Relaxed structures from a DFT study of CH3CH2CH3 adsorbed on Ni-terminated δ-Ni2Si(100) (axes b < a < c)

They can include metastable forms and reference structures, such as a clean host or a free molecule. Learned potentials proposed many of the starting structures, and made any amorphous part.

A slab (C3H8Ni48Si24), relaxed in rev-vdW-DF2 with the first 32 atoms held:
83
Lattice="10.2355 0 0 -0.551 10.2207 0 0 0 25" pbc="T T F"
Ni 0.311 1.679 6
Ni 7.85 4.234 6
Ni 5.154 6.789 6
Ni 2.457 9.344 6
Ni 4.737 0.949 6.646
Ni 2.041 3.504 6.646
Ni 9.58 6.059 6.646
Ni 6.883 8.614 6.646
Si 9.008 0.055 6.872
Si 6.311 2.61 6.872
Si 3.615 5.165 6.872
Si 0.918 7.72 6.872
Si 2.542 1.332 7.232
Si -0.155 3.887 7.232
Si 7.384 6.443 7.232
Si 4.687 8.998 7.232
Ni 8.507 2.226 7.459
Ni 5.81 4.782 7.459
Ni 3.114 7.337 7.459
Ni 0.417 9.892 7.459
Ni 6.777 0.401 8.104
Ni 4.081 2.956 8.104
Ni 1.384 5.511 8.104
Ni 8.923 8.067 8.104
Ni 0.762 2.154 8.508
Ni 8.3 4.709 8.508
Ni 5.604 7.264 8.508
Ni 2.907 9.819 8.508
Ni 9.268 0.329 9.154
Ni 6.571 2.884 9.154
Ni 3.874 5.439 9.154
Ni 1.178 7.994 9.154
Si 4.993 1.228 9.345
Si 2.301 3.778 9.348
Si 9.844 6.329 9.345
Si 7.141 8.887 9.305
Si 8.729 2.466 9.784
Si 6.035 5.017 9.791
Si 3.337 7.574 9.791
Si 0.644 10.127 9.784
Ni 2.775 1.579 9.931
Ni 0.079 4.133 9.931
Ni 7.62 6.687 9.906
Ni 4.919 9.246 9.906
Ni 4.498 3.398 10.539
Ni 1.803 5.952 10.539
Ni 7.177 0.843 10.564
Ni 9.343 8.49 10.564
Ni 0.35 1.72 11.041
Ni 7.891 4.283 11.041
Ni 2.503 9.387 11.041
Ni 5.183 6.82 11.053
Ni 6.854 8.584 11.521
Ni 4.724 0.924 11.58
Ni 2.021 3.483 11.578
Ni 9.556 6.044 11.581
Si 8.402 10.218 12.127
Ni 8.479 2.211 12.206
Ni 5.786 4.743 12.223
Si 7.363 6.427 12.223
Ni 3.076 7.311 12.223
Si 4.673 8.976 12.223
Ni 0.403 9.863 12.206
Si 2.53 1.317 12.26
Si 6.239 2.526 12.301
Si -0.169 3.875 12.26
Si 3.549 5.096 12.285
Si 0.838 7.644 12.301
Ni 6.769 0.334 12.93
Ni 4.041 2.918 12.905
Ni 1.348 5.47 12.905
Ni 8.857 8.055 12.93
H 8.173 7.986 14.668
H 6.178 9.87 14.666
H 7.961 0.85 15.3
H 9.302 9.282 15.303
C 7.243 0.068 15.582
C 8.56 8.522 15.584
H 6.443 0.528 16.177
H 9.062 7.748 16.181
C 7.37 9.135 16.322
H 6.628 8.35 16.544
H 7.725 9.511 17.296

A slab (C3H8Ni48Si24), relaxed in rev-vdW-DF2 with the first 32 atoms held:
83
Lattice="10.2355 0 0 -0.551 10.2207 0 0 0 25" pbc="T T F"
Ni 0.311 1.679 6
Ni 7.85 4.234 6
Ni 5.154 6.789 6
Ni 2.457 9.344 6
Ni 4.737 0.949 6.646
Ni 2.041 3.504 6.646
Ni 9.58 6.059 6.646
Ni 6.883 8.614 6.646
Si 9.008 0.055 6.872
Si 6.311 2.61 6.872
Si 3.615 5.165 6.872
Si 0.918 7.72 6.872
Si 2.542 1.332 7.232
Si -0.155 3.887 7.232
Si 7.384 6.443 7.232
Si 4.687 8.998 7.232
Ni 8.507 2.226 7.459
Ni 5.81 4.782 7.459
Ni 3.114 7.337 7.459
Ni 0.417 9.892 7.459
Ni 6.777 0.401 8.104
Ni 4.081 2.956 8.104
Ni 1.384 5.511 8.104
Ni 8.923 8.067 8.104
Ni 0.762 2.154 8.508
Ni 8.3 4.709 8.508
Ni 5.604 7.264 8.508
Ni 2.907 9.819 8.508
Ni 9.268 0.329 9.154
Ni 6.571 2.884 9.154
Ni 3.874 5.439 9.154
Ni 1.178 7.994 9.154
Si 5.001 1.22 9.343
Si 2.3 3.777 9.315
Si 9.836 6.337 9.343
Si 7.143 8.889 9.348
Si 8.73 2.464 9.79
Si 6.036 5.017 9.787
Si 3.336 7.575 9.787
Si 0.642 10.127 9.79
Ni 2.777 1.577 9.908
Ni 0.077 4.136 9.908
Ni 7.617 6.689 9.929
Ni 4.921 9.243 9.929
Ni 7.196 0.841 10.539
Ni 9.339 8.509 10.539
Ni 4.5 3.384 10.562
Ni 1.788 5.953 10.562
Ni 0.341 1.711 11.05
Ni 7.892 4.276 11.043
Ni 5.192 6.83 11.041
Ni 2.496 9.388 11.043
Ni 2.01 3.472 11.535
Ni 4.715 0.93 11.576
Ni 9.562 6.036 11.576
Ni 6.863 8.593 11.578
Si 2.522 1.314 12.224
Ni 8.472 2.198 12.221
Si -0.172 3.867 12.224
Ni 5.791 4.755 12.213
Si 3.552 5.098 12.158
Ni 3.088 7.316 12.213
Ni 0.391 9.855 12.221
Si 6.235 2.535 12.293
Si 7.371 6.426 12.258
Si 0.848 7.64 12.293
Si 4.672 8.984 12.258
Si 8.39 10.204 12.289
Ni 6.739 0.36 12.904
Ni 4.027 2.932 12.926
Ni 1.363 5.457 12.927
Ni 8.884 8.026 12.904
H 3.78 3.521 14.687
H 1.967 5.239 14.686
H 1.324 2.746 14.856
H 3.571 1.946 15.578
C 3.334 3.018 15.596
C 1.488 4.768 15.596
H 0.405 4.948 15.578
C 1.835 3.285 15.671
H 3.884 3.481 16.431
H 1.922 5.342 16.43
H 1.44 2.869 16.614

A slab (C3H8Ni48Si24), relaxed in rev-vdW-DF2 with the first 32 atoms held:
83
Lattice="10.2355 0 0 -0.551 10.2207 0 0 0 25" pbc="T T F"
Ni 0.311 1.679 6
Ni 7.85 4.234 6
Ni 5.154 6.789 6
Ni 2.457 9.344 6
Ni 4.737 0.949 6.646
Ni 2.041 3.504 6.646
Ni 9.58 6.059 6.646
Ni 6.883 8.614 6.646
Si 9.008 0.055 6.872
Si 6.311 2.61 6.872
Si 3.615 5.165 6.872
Si 0.918 7.72 6.872
Si 2.542 1.332 7.232
Si -0.155 3.887 7.232
Si 7.384 6.443 7.232
Si 4.687 8.998 7.232
Ni 8.507 2.226 7.459
Ni 5.81 4.782 7.459
Ni 3.114 7.337 7.459
Ni 0.417 9.892 7.459
Ni 6.777 0.401 8.104
Ni 4.081 2.956 8.104
Ni 1.384 5.511 8.104
Ni 8.923 8.067 8.104
Ni 0.762 2.154 8.508
Ni 8.3 4.709 8.508
Ni 5.604 7.264 8.508
Ni 2.907 9.819 8.508
Ni 9.268 0.329 9.154
Ni 6.571 2.884 9.154
Ni 3.874 5.439 9.154
Ni 1.178 7.994 9.154
Si 4.995 1.222 9.313
Si 2.297 3.782 9.344
Si 9.84 6.333 9.349
Si 7.147 8.885 9.341
Si 8.735 2.462 9.784
Si 6.034 5.022 9.784
Si 3.338 7.574 9.79
Si 0.642 10.129 9.79
Ni 2.774 1.581 9.912
Ni 0.079 4.134 9.931
Ni 7.619 6.689 9.931
Ni 4.923 9.243 9.909
Ni 1.802 5.954 10.539
Ni 9.343 8.507 10.539
Ni 7.196 0.827 10.562
Ni 4.484 3.399 10.557
Ni 0.358 1.72 11.042
Ni 7.889 4.276 11.04
Ni 5.193 6.837 11.042
Ni 2.491 9.38 11.051
Ni 4.71 0.919 11.534
Ni 2.025 3.482 11.578
Ni 9.559 6.038 11.579
Ni 6.862 8.597 11.576
Si 6.253 2.548 12.137
Si 2.529 1.315 12.235
Ni 8.491 2.199 12.204
Ni 5.783 4.764 12.205
Ni 3.088 7.305 12.222
Si 4.672 8.983 12.23
Ni 0.387 9.864 12.221
Si -0.166 3.872 12.261
Si 3.545 5.089 12.289
Si 7.369 6.43 12.26
Si 0.851 7.649 12.286
Si 8.386 10.201 12.282
Ni 6.726 0.38 12.928
Ni 4.064 2.903 12.921
Ni 1.346 5.472 12.905
Ni 8.886 8.027 12.903
H 6.029 0.541 14.653
H 4.297 2.292 14.706
H 6.743 3.002 15.065
H 7.601 0.733 15.561
C 6.52 0.922 15.598
C 4.698 2.694 15.681
H 4.477 3.768 15.742
C 6.188 2.396 15.8
H 6.082 0.28 16.379
H 4.103 2.169 16.445
H 6.544 2.714 16.796

A slab (C3H8Ni48Si24), relaxed in rev-vdW-DF2 with the first 32 atoms held:
83
Lattice="10.2355 0 0 -0.551 10.2207 0 0 0 25" pbc="T T F"
Ni 0.311 1.679 6
Ni 7.85 4.234 6
Ni 5.154 6.789 6
Ni 2.457 9.344 6
Ni 4.737 0.949 6.646
Ni 2.041 3.504 6.646
Ni 9.58 6.059 6.646
Ni 6.883 8.614 6.646
Si 9.008 0.055 6.872
Si 6.311 2.61 6.872
Si 3.615 5.165 6.872
Si 0.918 7.72 6.872
Si 2.542 1.332 7.232
Si -0.155 3.887 7.232
Si 7.384 6.443 7.232
Si 4.687 8.998 7.232
Ni 8.507 2.226 7.459
Ni 5.81 4.782 7.459
Ni 3.114 7.337 7.459
Ni 0.417 9.892 7.459
Ni 6.777 0.401 8.104
Ni 4.081 2.956 8.104
Ni 1.384 5.511 8.104
Ni 8.923 8.067 8.104
Ni 0.762 2.154 8.508
Ni 8.3 4.709 8.508
Ni 5.604 7.264 8.508
Ni 2.907 9.819 8.508
Ni 9.268 0.329 9.154
Ni 6.571 2.884 9.154
Ni 3.874 5.439 9.154
Ni 1.178 7.994 9.154
Si 4.993 1.227 9.342
Si 2.301 3.778 9.349
Si 9.843 6.33 9.342
Si 7.141 8.887 9.313
Si 8.73 2.466 9.784
Si 6.035 5.019 9.79
Si 3.338 7.574 9.79
Si 0.645 10.128 9.784
Ni 2.775 1.579 9.931
Ni 0.079 4.133 9.931
Ni 7.62 6.688 9.91
Ni 4.92 9.246 9.91
Ni 4.498 3.399 10.539
Ni 1.804 5.952 10.539
Ni 7.18 0.843 10.56
Ni 9.342 8.493 10.56
Ni 0.35 1.72 11.041
Ni 7.889 4.281 11.043
Ni 2.502 9.386 11.043
Ni 5.187 6.825 11.051
Ni 6.855 8.585 11.534
Ni 4.721 0.926 11.577
Ni 2.02 3.482 11.579
Ni 9.558 6.042 11.577
Si 8.398 10.213 12.143
Ni 8.48 2.208 12.206
Ni 5.784 4.75 12.222
Si 7.367 6.427 12.232
Ni 3.083 7.309 12.222
Si 4.673 8.98 12.232
Ni 0.4 9.864 12.206
Si 2.53 1.316 12.26
Si 6.241 2.534 12.288
Si -0.17 3.874 12.26
Si 3.547 5.093 12.286
Si 0.846 7.646 12.287
Ni 6.758 0.347 12.925
Ni 4.043 2.917 12.904
Ni 1.347 5.471 12.904
Ni 8.871 8.045 12.925
H 8.201 8.208 14.677
H 6.409 9.904 14.675
H 9.387 0.455 15.095
C 7.326 0.127 15.647
C 8.624 8.6 15.648
H 7.09 1.198 15.671
H 9.707 8.425 15.673
C 8.265 10.072 15.82
H 8.148 7.961 16.409
H 6.163 9.836 16.407
H 9.133 0.188 16.822
